Relaxed structures from a DFT study of BiMe3 adsorbed on α-cristobalite SiO2(101) with 4.9 single silanols per nm²

They can include metastable forms and reference structures, such as a clean host or a free molecule. Learned potentials proposed many of the starting structures, and made any amorphous part.

A slab (BiC3H25O64Si32), relaxed in r2SCAN+rVV10 with the first 40 atoms held:
125
Lattice="12.8567 0 0 -2.0524 12.6918 0 0 0 29" pbc="T T F"
H 7.08 2.814 5
H 3.353 5.987 5
H -0.375 9.16 5
H 8.755 12.333 5
H 1.73 0.184 5.474
H 10.859 3.357 5.474
H 7.132 6.53 5.474
H 3.405 9.703 5.474
O 5.86 1.102 6.332
O 2.133 4.275 6.332
O 11.262 7.448 6.332
O 7.535 10.621 6.332
Si 6.589 2.542 6.355
Si 2.862 5.715 6.355
Si -0.866 8.888 6.355
Si 8.264 12.061 6.355
Si 2.254 0.294 6.843
O 9.267 0.518 6.773
Si 11.383 3.467 6.843
O 5.539 3.691 6.773
Si 7.656 6.64 6.843
O 1.812 6.864 6.773
Si 3.929 9.813 6.843
O 10.941 10.037 6.773
O 0 2.816 6.898
O 9.129 5.989 6.898
O 5.402 9.162 6.898
O 1.675 12.335 6.898
Si 5.232 0.017 7.345
O 2.383 1.84 7.29
Si 1.505 3.19 7.345
O 11.512 5.013 7.29
Si 10.634 6.363 7.345
O 7.785 8.186 7.29
Si 6.907 9.536 7.345
O 4.058 11.358 7.29
O 7.806 2.577 7.414
O 4.078 5.75 7.414
O 0.351 8.923 7.414
O 9.48 12.096 7.414
Si 5.373 4.891 7.849
Si 1.653 8.066 7.85
Si 9.106 1.72 7.853
O 10.407 2.676 7.864
O 6.68 5.843 7.865
O 2.953 9.024 7.862
Si 10.78 11.236 7.851
O -0.776 12.194 7.863
O 5.259 0.667 8.82
O 1.515 3.829 8.827
O 10.657 6.983 8.834
O 6.927 10.177 8.826
O 5.134 4.314 9.337
O 1.482 7.493 9.349
O 10.594 10.644 9.344
O 8.929 1.151 9.357
O 1.722 11.711 10.219
Si 4.572 0.427 10.253
O 0.04 2.213 10.275
Si 0.845 3.62 10.276
O 9.155 5.385 10.284
Si 9.989 6.773 10.285
O 5.493 8.515 10.259
Si 6.266 9.938 10.274
O 3.558 1.639 10.581
O -0.142 4.847 10.614
O 8.996 8.009 10.593
O 5.248 11.148 10.608
Si 9.383 1.376 10.896
Si 5.643 4.508 10.861
Si 1.959 7.729 10.879
Si 11.07 10.877 10.874
O 7.108 3.861 11.024
O 3.423 7.109 11.147
O -0.316 10.271 11.136
O 10.852 0.769 11.174
O 5.789 6.07 11.242
O 2.083 9.301 11.23
O -1.672 12.453 11.201
O 9.49 2.942 11.275
O 5.725 0.434 11.389
Si 12.408 1.132 11.384
O 2.012 3.623 11.4
Si 8.624 4.303 11.367
O 11.142 6.785 11.42
Si 4.977 7.459 11.385
O 7.427 9.97 11.401
Si 1.23 10.663 11.361
Si 3.328 2.748 11.74
Si 5.004 12.278 11.744
O 8.316 0.596 11.833
O 4.605 3.736 11.837
Si -0.367 5.964 11.774
O 0.891 6.981 11.828
Si 8.754 9.114 11.753
O 10.018 10.12 11.843
O 8.765 5.001 12.827
O 1.461 11.35 12.822
O -0.191 1.731 12.877
O 5.218 8.111 12.857
O 2.972 2.008 13.149
H 0.732 1.738 13.169
O -0.622 5.281 13.219
H 6.129 8.086 13.181
O 8.418 8.371 13.164
H 2.362 11.291 13.168
O 4.651 11.578 13.172
H 3.351 1.135 13.303
H 8.83 7.514 13.321
H 5.12 10.77 13.403
H 8.547 12.055 13.415
H 9.102 4.441 13.54
H -0.026 4.584 13.503
H 10.508 2.946 13.862
H 8.941 2.199 14.334
C 8.126 11.99 14.416
H 7.047 12.131 14.377
C 9.891 2.598 14.689
H 8.369 11.022 14.855
H 9.728 3.394 15.418
Bi 11.031 0.929 15.732
H 8.415 0.643 16.722
C 9.368 0.649 17.248
H 7.454 12.393 17.767
H 9.385 1.463 17.973

A slab (BiC3H25O64Si32), relaxed in r2SCAN+rVV10 with the first 40 atoms held:
125
Lattice="12.8567 0 0 -2.0524 12.6918 0 0 0 29" pbc="T T F"
H 7.08 2.814 5
H 3.353 5.987 5
H -0.375 9.16 5
H 8.755 12.333 5
H 1.73 0.184 5.474
H 10.859 3.357 5.474
H 7.132 6.53 5.474
H 3.405 9.703 5.474
O 5.86 1.102 6.332
O 2.133 4.275 6.332
O 11.262 7.448 6.332
O 7.535 10.621 6.332
Si 6.589 2.542 6.355
Si 2.862 5.715 6.355
Si -0.866 8.888 6.355
Si 8.264 12.061 6.355
Si 2.254 0.294 6.843
O 9.267 0.518 6.773
Si 11.383 3.467 6.843
O 5.539 3.691 6.773
Si 7.656 6.64 6.843
O 1.812 6.864 6.773
Si 3.929 9.813 6.843
O 10.941 10.037 6.773
O 0 2.816 6.898
O 9.129 5.989 6.898
O 5.402 9.162 6.898
O 1.675 12.335 6.898
Si 5.232 0.017 7.345
O 2.383 1.84 7.29
Si 1.505 3.19 7.345
O 11.512 5.013 7.29
Si 10.634 6.363 7.345
O 7.785 8.186 7.29
Si 6.907 9.536 7.345
O 4.058 11.358 7.29
O 7.806 2.577 7.414
O 4.078 5.75 7.414
O 0.351 8.923 7.414
O 9.48 12.096 7.414
Si 9.1 1.718 7.85
O 10.408 2.668 7.866
Si 5.38 4.893 7.852
O 6.68 5.85 7.862
Si 1.651 8.065 7.853
O 2.953 9.021 7.864
Si 10.78 11.239 7.852
O -0.774 12.194 7.864
O 5.251 0.664 8.821
O 1.53 3.803 8.838
O 10.655 7 8.827
O 6.936 10.182 8.821
O 8.857 1.141 9.337
O 5.204 4.322 9.351
O 1.462 7.495 9.355
O 10.597 10.671 9.355
O 5.468 8.516 10.217
O 1.734 11.703 10.235
Si 4.579 0.427 10.263
O 0.027 2.204 10.291
Si 0.872 3.588 10.293
O 9.226 5.325 10.255
Si 9.996 6.75 10.274
Si 6.254 9.931 10.254
O 3.569 1.634 10.608
O -0.118 4.825 10.604
O 8.975 7.956 10.612
O 5.233 11.134 10.585
Si 9.363 1.324 10.863
Si 5.676 4.542 10.887
Si 1.938 7.712 10.889
Si 11.053 10.889 10.894
O 10.831 0.678 11.02
O 7.146 3.929 11.143
O 3.41 7.106 11.137
O -0.328 10.291 11.159
O 9.508 2.885 11.255
O 5.796 6.111 11.255
O 2.05 9.282 11.255
O -1.698 12.453 11.284
O 5.741 0.43 11.387
Si 12.344 1.123 11.368
O 2.026 3.586 11.424
Si 8.699 4.277 11.384
O 11.157 6.782 11.401
Si 4.959 7.483 11.366
O 7.409 9.942 11.388
Si 1.224 10.662 11.371
Si 8.735 9.089 11.746
Si 5.001 12.247 11.741
O 8.33 0.543 11.836
Si 3.368 2.746 11.778
O 4.612 3.779 11.827
Si -0.371 5.931 11.76
O 9.998 10.097 11.832
O 0.889 6.943 11.85
O 12.484 1.821 12.83
O 5.186 8.186 12.821
O 1.46 11.342 12.839
O 8.938 4.942 12.852
O 4.639 11.507 13.147
O 3.186 2.034 13.219
H 9.846 4.909 13.182
O -0.708 5.193 13.172
H 6.086 8.126 13.173
O 8.384 8.388 13.175
H 2.376 11.334 13.157
H 3.301 1.08 13.265
H -0.294 4.337 13.332
H 4.986 10.618 13.284
H 8.82 7.555 13.382
H -0.58 8.874 13.404
H -0.121 1.242 13.561
H -0.812 12.346 13.81
C -0.99 8.788 14.408
H 10.784 8.904 14.379
H 10.513 11.687 14.473
C -1.352 12.07 14.714
H -0.721 7.821 14.833
H 0.636 0.222 15.402
Bi -0.159 10.422 15.734
H 10.107 10.045 16.757
C 11.066 10.09 17.272
H 11.247 9.151 17.793
H 11.063 10.907 17.991

A slab (BiC3H25O64Si32), relaxed in r2SCAN+rVV10 with the first 40 atoms held:
125
Lattice="12.8567 0 0 -2.0524 12.6918 0 0 0 29" pbc="T T F"
H 7.08 2.814 5
H 3.353 5.987 5
H -0.375 9.16 5
H 8.755 12.333 5
H 1.73 0.184 5.474
H 10.859 3.357 5.474
H 7.132 6.53 5.474
H 3.405 9.703 5.474
O 5.86 1.102 6.332
O 2.133 4.275 6.332
O 11.262 7.448 6.332
O 7.535 10.621 6.332
Si 6.589 2.542 6.355
Si 2.862 5.715 6.355
Si -0.866 8.888 6.355
Si 8.264 12.061 6.355
Si 2.254 0.294 6.843
O 9.267 0.518 6.773
Si 11.383 3.467 6.843
O 5.539 3.691 6.773
Si 7.656 6.64 6.843
O 1.812 6.864 6.773
Si 3.929 9.813 6.843
O 10.941 10.037 6.773
O 0 2.816 6.898
O 9.129 5.989 6.898
O 5.402 9.162 6.898
O 1.675 12.335 6.898
Si 5.232 0.017 7.345
O 2.383 1.84 7.29
Si 1.505 3.19 7.345
O 11.512 5.013 7.29
Si 10.634 6.363 7.345
O 7.785 8.186 7.29
Si 6.907 9.536 7.345
O 4.058 11.358 7.29
O 7.806 2.577 7.414
O 4.078 5.75 7.414
O 0.351 8.923 7.414
O 9.48 12.096 7.414
Si 5.378 4.893 7.85
Si 9.105 1.719 7.855
O 10.408 2.674 7.864
O 6.68 5.848 7.865
Si 1.646 8.064 7.851
O 2.954 9.014 7.865
Si 10.782 11.239 7.852
O -0.774 12.196 7.862
O 5.258 0.655 8.826
O 1.54 3.831 8.823
O 10.651 7.007 8.822
O 6.93 10.145 8.84
O 5.183 4.317 9.347
O 1.408 7.489 9.341
O 8.913 1.16 9.359
O 10.607 10.674 9.354
O 0.072 2.158 10.212
O 9.198 5.343 10.237
O 1.792 11.643 10.235
Si 4.6 0.384 10.268
Si 0.86 3.571 10.257
Si 9.985 6.761 10.267
O 5.444 8.535 10.303
Si 6.283 9.921 10.299
O 3.56 1.573 10.612
O -0.161 4.773 10.592
O 8.972 7.965 10.616
O 5.287 11.153 10.617
Si 9.393 1.368 10.894
Si 5.652 4.522 10.881
Si 1.913 7.66 10.868
Si 11.083 10.887 10.889
O 3.381 7.011 11.024
O 10.865 0.755 11.126
O 7.127 3.92 11.125
O -0.302 10.276 11.136
O 9.508 2.933 11.28
O 5.757 6.083 11.283
O 2.055 9.218 11.275
O -1.657 12.454 11.271
O 5.758 0.424 11.396
Si 12.41 1.133 11.363
O 2.013 3.57 11.394
Si 8.67 4.309 11.374
O 11.154 6.764 11.384
Si 4.898 7.449 11.37
O 7.44 9.919 11.426
Si 1.252 10.615 11.377
Si 3.338 2.712 11.743
Si -0.396 5.887 11.746
O 8.35 0.585 11.849
O 4.602 3.718 11.817
O 0.883 6.874 11.839
Si 8.785 9.081 11.785
O 10.025 10.118 11.829
Si 5.037 12.27 11.763
O -0.234 1.849 12.816
O 8.858 5.01 12.838
O 5.052 8.136 12.837
O 1.493 11.309 12.834
H 0.654 1.781 13.189
O 3.033 2.013 13.184
H 9.766 5.04 13.172
O -0.751 5.148 13.153
O 8.651 8.378 13.234
H 2.399 11.258 13.171
O 4.688 11.545 13.181
H 3.369 1.12 13.32
H -0.451 4.238 13.262
H 8.515 7.426 13.255
H 6.114 2.241 13.396
H 5.119 10.702 13.362
H 5.137 7.522 13.578
H 4.473 5.392 13.986
H 7.566 3.013 14.08
H 6.263 5.52 14.088
C 6.693 2.401 14.303
H 7.006 1.442 14.714
C 5.334 5.429 14.652
H 5.234 6.24 15.376
Bi 5.442 3.486 15.84
H 7.969 4.642 16.174
C 7.299 4.208 16.915
H 7.785 3.364 17.403
H 7.034 4.955 17.661

A slab (BiC3H25O64Si32), relaxed in r2SCAN+rVV10 with the first 40 atoms held:
125
Lattice="12.8567 0 0 -2.0524 12.6918 0 0 0 29" pbc="T T F"
H 7.08 2.814 5
H 3.353 5.987 5
H -0.375 9.16 5
H 8.755 12.333 5
H 1.73 0.184 5.474
H 10.859 3.357 5.474
H 7.132 6.53 5.474
H 3.405 9.703 5.474
O 5.86 1.102 6.332
O 2.133 4.275 6.332
O 11.262 7.448 6.332
O 7.535 10.621 6.332
Si 6.589 2.542 6.355
Si 2.862 5.715 6.355
Si -0.866 8.888 6.355
Si 8.264 12.061 6.355
Si 2.254 0.294 6.843
O 9.267 0.518 6.773
Si 11.383 3.467 6.843
O 5.539 3.691 6.773
Si 7.656 6.64 6.843
O 1.812 6.864 6.773
Si 3.929 9.813 6.843
O 10.941 10.037 6.773
O 0 2.816 6.898
O 9.129 5.989 6.898
O 5.402 9.162 6.898
O 1.675 12.335 6.898
Si 5.232 0.017 7.345
O 2.383 1.84 7.29
Si 1.505 3.19 7.345
O 11.512 5.013 7.29
Si 10.634 6.363 7.345
O 7.785 8.186 7.29
Si 6.907 9.536 7.345
O 4.058 11.358 7.29
O 7.806 2.577 7.414
O 4.078 5.75 7.414
O 0.351 8.923 7.414
O 9.48 12.096 7.414
Si 5.373 4.891 7.85
Si 9.106 1.72 7.851
O 10.407 2.675 7.865
O 6.68 5.842 7.865
Si 1.653 8.066 7.852
O 2.953 9.023 7.862
Si 10.78 11.238 7.854
O -0.774 12.193 7.863
O 5.263 0.662 8.822
O 1.521 3.832 8.823
O 10.658 6.977 8.838
O 6.93 10.172 8.827
O 5.131 4.314 9.338
O 8.919 1.148 9.352
O 1.478 7.498 9.352
O 10.589 10.677 9.358
O 0.062 2.177 10.245
O 1.74 11.687 10.215
Si 4.579 0.409 10.254
Si 0.852 3.594 10.266
O 9.157 5.374 10.289
Si 10.001 6.758 10.293
O 5.501 8.492 10.252
Si 6.27 9.918 10.273
O 3.558 1.613 10.586
O -0.16 4.802 10.607
O 9.008 7.992 10.607
O 5.245 11.122 10.61
Si 9.379 1.366 10.889
Si 5.636 4.495 10.864
Si 1.948 7.715 10.889
Si 11.065 10.887 10.893
O 7.104 3.849 11.022
O 3.418 7.104 11.145
O -0.318 10.28 11.132
O 10.851 0.765 11.155
O 9.484 2.929 11.278
O 5.779 6.055 11.259
O 2.067 9.284 11.261
O -1.682 12.453 11.277
O 5.732 0.415 11.39
Si 12.399 1.141 11.383
O 2.016 3.601 11.388
Si 8.619 4.291 11.364
O 11.156 6.752 11.423
Si 4.972 7.449 11.384
O 7.429 9.953 11.402
Si 1.229 10.656 11.365
Si 3.326 2.725 11.743
Si 5.007 12.255 11.743
O 8.321 0.575 11.827
O 4.604 3.712 11.837
Si -0.357 5.914 11.778
O 0.884 6.951 11.826
Si 8.758 9.101 11.762
O 10.022 10.105 11.849
O -0.236 1.834 12.848
O 8.768 4.986 12.827
O 5.215 8.12 12.85
O 1.451 11.363 12.819
O 2.968 1.984 13.149
H 0.678 1.841 13.168
H -0.487 4.239 13.245
O -0.52 5.2 13.22
H 6.123 8.081 13.178
O 8.415 8.365 13.174
H 2.345 11.297 13.181
O 4.678 11.557 13.178
H 3.302 1.089 13.275
H 8.837 7.514 13.34
H 5.09 10.707 13.368
H 8.976 4.39 13.559
H 7.672 12.16 13.614
H 9.425 12.027 13.911
H 10.403 2.748 14.042
H 8.726 2.116 14.132
C 8.437 11.957 14.361
C 9.585 2.468 14.704
H 8.3 10.959 14.779
H 9.307 3.299 15.355
H 7.652 0.004 15.52
Bi 10.298 0.767 16.039
C 8.171 0.126 16.47
H 6.127 11.873 17.011
H 7.675 0.884 17.073
